Relaxed surfaces of MoB (I41/amd)

Miller indices refer to the conventional cell with roughly a = 3.1 Å, c = 17.0 Å. A slab's termination, or an adsorbate's site, needn't be the most stable one. Unless it was free, the lattice is the bulk crystal's, which may come from another functional.

A (001) slab (4 B and 4 Mo atoms), relaxed in RPBE:
8
Lattice="3.138 0 0 0 3.138 0 0 0 22.0898" pbc="T T F"
B 1.569 2.354 7.551
Mo 0 0.785 7.95
Mo 1.569 2.354 9.833
B 0 0.785 10.507
B 1.569 0.785 11.583
Mo 0 2.354 12.257
Mo 1.569 0.785 14.14
B 0 2.354 14.538

A (001) slab with H added as an adsorbate (16 B, 1 H and 16 Mo atoms), relaxed in RPBE with the first 16 atoms held:
33
Lattice="6.276 0 0 0 6.276 0 0 0 22.0898" pbc="T T F"
B 1.569 2.354 6.301
B 4.707 2.354 6.301
B 1.569 5.492 6.301
B 4.707 5.492 6.301
Mo 0 0.785 6.7
Mo 3.138 0.785 6.7
Mo 0 3.923 6.7
Mo 3.138 3.923 6.7
Mo 1.569 2.354 8.583
Mo 4.707 2.354 8.583
Mo 1.569 5.492 8.583
Mo 4.707 5.492 8.583
B 0 0.785 9.257
B 3.138 0.785 9.257
B 0 3.923 9.257
B 3.138 3.923 9.257
B 1.569 0.785 10.307
B 4.707 0.785 10.34
B 1.569 3.923 10.328
B 4.707 3.923 10.349
Mo 0.018 2.348 11.005
Mo 3.12 2.348 11.005
Mo 0.018 5.497 11.005
Mo 3.12 5.497 11.005
Mo 4.707 0.785 12.879
Mo 1.569 3.923 12.885
Mo 4.707 3.923 12.879
Mo 1.569 0.785 13.011
B 3.146 2.361 13.298
B 6.268 2.361 13.298
B 3.146 5.485 13.298
B 6.268 5.485 13.298
H 1.569 0.785 14.72

A (001) slab with H added as an adsorbate (16 B, 1 H and 16 Mo atoms), relaxed in RPBE with the first 16 atoms held:
33
Lattice="6.276 0 0 0 6.276 0 0 0 22.0898" pbc="T T F"
B 1.569 2.354 6.301
B 4.707 2.354 6.301
B 1.569 5.492 6.301
B 4.707 5.492 6.301
Mo 0 0.785 6.7
Mo 3.138 0.785 6.7
Mo 0 3.923 6.7
Mo 3.138 3.923 6.7
Mo 1.569 2.354 8.583
Mo 4.707 2.354 8.583
Mo 1.569 5.492 8.583
Mo 4.707 5.492 8.583
B 0 0.785 9.257
B 3.138 0.785 9.257
B 0 3.923 9.257
B 3.138 3.923 9.257
B 1.567 0.786 10.329
B 4.709 0.786 10.325
B 1.568 3.921 10.337
B 4.71 3.92 10.324
Mo 6.274 2.35 11.042
Mo 3.147 2.351 10.995
Mo 3.145 5.493 11.004
Mo 6.268 5.496 10.994
Mo 1.606 0.759 12.852
Mo 4.735 0.808 12.921
Mo 1.576 3.918 12.892
Mo 4.689 3.97 12.855
B 3.128 2.379 13.253
B 0.028 5.485 13.261
B 3.157 5.509 13.312
B 6.275 2.343 13.409
H 5.666 1.764 14.408
